Relaxed structures: P42/mnm TiO2(110) on Pm-3m BaSnO3(110)

4 cells of TiO2(110) on 3 of BaSnO3(110), with [001] along [1-10]; the film is strained by −1.4% and −4.7% in the plane and +0.6% along its normal. The learned potential PET-MAD placed the film on the substrate, for up to three pairs of terminations. DFT then relaxed up to 6 Å on each side of the interface, with the rest of the substrate held and the rest of the film rigid, and the same atoms of each slab alone.

The interface (21 Ba, 159 O, 21 Sn and 48 Ti atoms), relaxed in r2SCAN+rVV10:
249
Lattice="0 5.8312 0 -12.3698 0 0 0 0 53.76" pbc="T T F"
O -10.307 4.471 6.901
O -6.184 4.471 6.901
O -2.061 4.471 6.901
Ba -8.245 5.684 7.909
Ba -4.122 5.684 7.909
Ba 0.001 5.684 7.909
O -8.245 2.621 8.053
O -4.122 2.621 8.053
O 0.001 2.621 8.053
Sn -10.307 2.974 8.15
Sn -6.183 2.974 8.15
Sn -2.06 2.974 8.15
O -10.308 1.304 9.349
O -6.185 1.304 9.349
O -2.061 1.304 9.349
O -10.312 4.23 9.721
O -6.188 4.23 9.721
O -2.065 4.23 9.721
O -8.247 0.017 10.98
O -4.124 0.017 10.98
O -0.001 0.017 10.98
Ba -8.249 2.889 11.031
Ba -4.126 2.889 11.031
Ba -0.003 2.889 11.031
Sn -10.309 5.826 10.984
Sn -6.185 5.826 10.984
Sn -2.062 5.826 10.984
O -10.308 1.458 12.453
O -6.185 1.458 12.453
O -2.062 1.458 12.453
O -10.308 4.373 12.453
O -6.185 4.373 12.453
O -2.062 4.373 12.453
Ba -8.246 0 13.911
Ba -4.123 0 13.911
Ba 0 0 13.911
Sn -10.308 2.916 13.911
O -8.246 2.916 13.911
Sn -6.185 2.916 13.911
O -4.123 2.916 13.911
Sn -2.062 2.916 13.911
O 0 2.916 13.911
O -10.308 1.458 15.369
O -6.185 1.458 15.369
O -2.062 1.458 15.369
O -10.308 4.373 15.369
O -6.185 4.373 15.369
O -2.062 4.373 15.369
Sn -10.308 0 16.827
O -8.246 0 16.827
Sn -6.185 0 16.827
O -4.123 0 16.827
Sn -2.062 0 16.827
O 0 0 16.827
Ba -8.246 2.916 16.827
Ba -4.123 2.916 16.827
Ba 0 2.916 16.827
O -10.308 1.458 18.284
O -6.185 1.458 18.284
O -2.062 1.458 18.284
O -10.308 4.373 18.284
O -6.185 4.373 18.284
O -2.062 4.373 18.284
Ba -8.246 0 19.742
Ba -4.123 0 19.742
Ba 0 0 19.742
Sn -10.308 2.916 19.742
O -8.246 2.916 19.742
Sn -6.185 2.916 19.742
O -4.123 2.916 19.742
Sn -2.062 2.916 19.742
O 0 2.916 19.742
O -10.308 1.458 21.2
O -6.185 1.458 21.2
O -2.062 1.458 21.2
O -10.308 4.373 21.2
O -6.185 4.373 21.2
O -2.062 4.373 21.2
O -12.366 0.02 22.646
O -8.242 0.032 22.611
Sn -6.178 0.014 22.638
Ba -8.275 2.918 22.624
Ba -4.088 2.921 22.643
Sn -10.291 5.82 22.643
O -4.125 5.813 22.639
Ba -0.012 2.894 22.654
Sn -2.075 5.823 22.685
O -6.269 4.331 23.93
O -10.31 4.344 24.112
O -10.209 1.389 24.162
O -2.173 1.387 24.199
O -1.988 4.351 24.156
O -6.148 1.333 24.301
O -12.361 2.489 25.332
O -4.16 3.082 25.333
O -8.222 2.869 25.39
Sn -6.185 3.043 25.419
Ba -12.262 5.784 25.43
Sn -10.32 2.852 25.595
Sn -2.04 2.883 25.634
Ba -8.297 5.82 25.56
Ba -4.098 0.003 25.723
O -6.284 4.542 26.746
O -1.156 4.244 26.916
O -10.804 4.109 27.052
O -2.795 1.795 27.244
O -9.634 1.608 27.411
O -8.64 4.539 27.824
O -3.383 4.477 27.871
Ti -0.217 4.314 28.445
O -5.286 2.893 28.531
Ti -6.769 4.465 28.549
O -11.514 0.135 28.59
Ti -9.567 3.12 28.629
Ti -3.355 2.868 28.705
O -5.233 0.066 28.757
O -7.59 0.352 28.926
Ti -9.573 0.257 28.953
O -11.467 2.866 29.009
O -7.64 2.856 29.074
O -1.461 2.945 29.149
O -1.494 5.814 29.085
Ti -3.381 5.633 29.342
Ti -6.231 1.536 29.377
Ti -0.347 1.456 29.375
O -9.605 1.538 30.146
O -3.549 1.521 30.238
O -9.677 4.523 30.163
O -3.478 4.255 30.416
O -6.421 4.453 31.023
O -0.216 1.491 31.137
O -0.2 4.469 31.14
O -6.332 1.536 31.162
Ti -9.595 4.442 32.026
O -8.327 0.056 32.22
O -8.339 2.997 32.248
Ti -6.453 3.158 32.232
O -10.728 0.09 32.336
O -2.153 0.07 32.263
Ti -3.418 1.515 32.291
O -2.144 2.92 32.316
O -10.729 2.953 32.318
Ti -0.251 3.107 32.268
O -4.567 0.018 32.363
O -4.569 2.975 32.447
Ti -3.318 4.403 32.431
Ti -6.458 0.12 32.518
Ti -0.259 0.083 32.506
Ti -9.502 1.528 32.48
O -6.455 1.517 33.673
O -0.27 1.517 33.673
O -6.455 4.432 33.673
O -0.27 4.432 33.673
O -9.545 1.517 34.355
O -3.36 1.517 34.355
O -9.545 4.432 34.355
O -3.36 4.432 34.355
O -11.425 0.062 35.643
Ti -9.545 0.059 35.647
O -7.666 0.056 35.648
O -5.241 0.062 35.643
Ti -3.36 0.059 35.647
O -1.481 0.056 35.648
Ti -6.453 1.516 35.646
Ti -0.268 1.516 35.646
O -11.425 2.977 35.643
Ti -9.545 2.975 35.647
O -7.666 2.971 35.648
O -5.241 2.977 35.643
Ti -3.36 2.975 35.647
O -1.481 2.971 35.648
Ti -6.453 4.432 35.646
Ti -0.268 4.432 35.646
O -9.547 1.517 36.937
O -3.362 1.517 36.937
O -9.547 4.432 36.937
O -3.362 4.432 36.937
O -6.453 1.517 37.619
O -0.268 1.517 37.619
O -6.453 4.432 37.619
O -0.268 4.432 37.619
O -10.758 0.056 38.912
O -8.333 0.062 38.907
Ti -6.452 0.059 38.911
O -4.573 0.056 38.912
O -2.148 0.062 38.907
Ti -0.268 0.059 38.911
Ti -9.545 1.516 38.91
Ti -3.36 1.516 38.91
O -10.758 2.971 38.912
O -8.333 2.977 38.907
Ti -6.452 2.975 38.911
O -4.573 2.971 38.912
O -2.148 2.977 38.907
Ti -0.268 2.975 38.911
Ti -9.545 4.432 38.91
Ti -3.36 4.432 38.91
O -6.455 1.517 40.202
O -0.27 1.517 40.202
O -6.455 4.432 40.202
O -0.27 4.432 40.202
O -9.545 1.517 40.883
O -3.36 1.517 40.883
O -9.545 4.432 40.883
O -3.36 4.432 40.883
Ti -9.541 0.061 42.056
Ti -3.357 0.061 42.056
Ti -9.541 2.977 42.056
Ti -3.357 2.977 42.056
O -11.402 0.055 42.236
O -7.687 0.055 42.229
O -5.217 0.055 42.236
O -1.502 0.055 42.229
O -11.402 2.97 42.236
O -7.687 2.971 42.229
O -5.217 2.97 42.236
O -1.502 2.971 42.229
Ti -6.451 1.514 42.385
Ti -0.266 1.514 42.385
Ti -6.451 4.43 42.385
Ti -0.266 4.43 42.385
O -9.544 1.517 43.444
O -3.359 1.517 43.444
O -9.544 4.432 43.444
O -3.359 4.432 43.444
O -6.46 1.512 44.226
O -0.275 1.512 44.226
O -6.46 4.428 44.226
O -0.275 4.428 44.226
Ti -9.546 1.516 45.22
Ti -3.361 1.516 45.22
Ti -9.546 4.432 45.22
Ti -3.361 4.432 45.22
O -10.719 0.057 45.593
O -8.377 0.058 45.617
O -4.534 0.057 45.593
O -2.193 0.058 45.617
O -10.719 2.973 45.593
O -8.377 2.974 45.617
O -4.534 2.973 45.593
O -2.193 2.974 45.617
Ti -6.456 0.072 45.753
Ti -0.271 0.072 45.753
Ti -6.456 2.988 45.753
Ti -0.271 2.988 45.753
O -6.443 1.523 46.832
O -0.259 1.523 46.832
O -6.443 4.438 46.832
O -0.259 4.438 46.832

The strained slab of P42/mnm TiO2(110) alone (96 O and 48 Ti atoms), relaxed in r2SCAN+rVV10:
144
Lattice="0 5.8312 0 -12.3698 0 0 0 0 33.6" pbc="T T F"
O -9.557 1.512 7.258
O -3.371 1.512 7.258
O -9.445 4.428 7.261
O -3.26 4.428 7.261
Ti -9.542 0.053 8.336
Ti -3.357 0.054 8.337
Ti -9.541 2.969 8.337
Ti -3.357 2.969 8.337
O -11.474 3.037 8.405
O -5.289 3.037 8.405
O -11.474 5.82 8.405
O -5.289 5.82 8.405
O -7.618 0.126 8.527
O -1.433 0.126 8.528
O -7.618 2.899 8.527
O -1.433 2.899 8.527
Ti -6.317 1.513 8.845
Ti -0.132 1.513 8.845
Ti -6.559 4.429 8.839
Ti -0.374 4.429 8.839
O -9.645 1.514 9.86
O -3.459 1.514 9.861
O -9.517 4.429 9.863
O -3.331 4.429 9.863
O -6.379 1.515 10.63
O -0.194 1.515 10.63
O -6.434 4.431 10.622
O -0.248 4.431 10.622
Ti -9.55 1.514 11.711
Ti -3.364 1.514 11.711
Ti -9.513 4.429 11.71
Ti -3.329 4.429 11.71
O -8.292 0.075 11.833
O -2.107 0.075 11.833
O -8.291 2.955 11.833
O -2.107 2.956 11.833
O -10.756 0.041 11.882
O -4.571 0.041 11.883
O -10.756 2.99 11.882
O -4.571 2.99 11.882
Ti -6.432 0.056 12.009
Ti -0.248 0.057 12.009
Ti -6.432 2.972 12.011
Ti -0.247 2.972 12.01
O -6.438 1.516 13.192
O -0.253 1.516 13.192
O -6.438 4.431 13.192
O -0.253 4.431 13.192
O -9.529 1.516 13.874
O -3.344 1.516 13.874
O -9.529 4.431 13.874
O -3.344 4.431 13.874
O -11.409 0.061 15.161
Ti -9.528 0.058 15.165
O -7.649 0.055 15.167
O -5.224 0.061 15.161
Ti -3.343 0.058 15.165
O -1.464 0.055 15.167
Ti -6.436 1.515 15.165
Ti -0.251 1.515 15.165
O -11.409 2.976 15.161
Ti -9.528 2.974 15.165
O -7.649 2.97 15.167
O -5.224 2.976 15.161
Ti -3.343 2.974 15.165
O -1.464 2.97 15.167
Ti -6.436 4.431 15.165
Ti -0.251 4.431 15.165
O -9.53 1.516 16.456
O -3.346 1.516 16.456
O -9.53 4.431 16.456
O -3.346 4.431 16.456
O -6.436 1.516 17.138
O -0.251 1.516 17.138
O -6.436 4.431 17.138
O -0.251 4.431 17.138
O -10.742 0.055 18.431
O -8.316 0.061 18.425
Ti -6.436 0.058 18.429
O -4.557 0.055 18.431
O -2.132 0.061 18.425
Ti -0.251 0.058 18.429
Ti -9.529 1.515 18.429
Ti -3.344 1.515 18.429
O -10.742 2.97 18.431
O -8.316 2.976 18.425
Ti -6.436 2.974 18.429
O -4.557 2.97 18.431
O -2.132 2.976 18.425
Ti -0.251 2.974 18.429
Ti -9.529 4.431 18.429
Ti -3.344 4.431 18.429
O -6.438 1.516 19.72
O -0.253 1.516 19.72
O -6.438 4.431 19.72
O -0.253 4.431 19.72
O -9.529 1.516 20.402
O -3.344 1.516 20.402
O -9.529 4.431 20.402
O -3.344 4.431 20.402
Ti -9.525 0.06 21.575
Ti -3.34 0.06 21.575
Ti -9.525 2.976 21.575
Ti -3.34 2.976 21.575
O -7.671 0.054 21.748
O -1.486 0.054 21.748
O -7.671 2.97 21.748
O -1.486 2.97 21.748
O -11.386 0.054 21.755
O -5.201 0.054 21.755
O -11.386 2.969 21.755
O -5.201 2.969 21.755
Ti -6.434 1.513 21.904
Ti -0.249 1.513 21.904
Ti -6.434 4.429 21.904
Ti -0.249 4.429 21.904
O -9.527 1.516 22.962
O -3.342 1.516 22.962
O -9.527 4.431 22.962
O -3.342 4.431 22.962
O -6.443 1.511 23.745
O -0.258 1.511 23.745
O -6.443 4.427 23.745
O -0.258 4.427 23.745
Ti -9.53 1.515 24.739
Ti -3.345 1.515 24.739
Ti -9.53 4.431 24.739
Ti -3.345 4.431 24.739
O -10.703 0.056 25.111
O -8.361 0.057 25.136
O -4.518 0.056 25.111
O -2.176 0.057 25.136
O -10.703 2.971 25.111
O -8.361 2.973 25.136
O -4.518 2.971 25.111
O -2.176 2.973 25.136
Ti -6.44 0.071 25.272
Ti -0.255 0.071 25.272
Ti -6.44 2.987 25.272
Ti -0.255 2.987 25.272
O -6.427 1.521 26.35
O -0.242 1.521 26.35
O -6.427 4.437 26.35
O -0.242 4.437 26.35
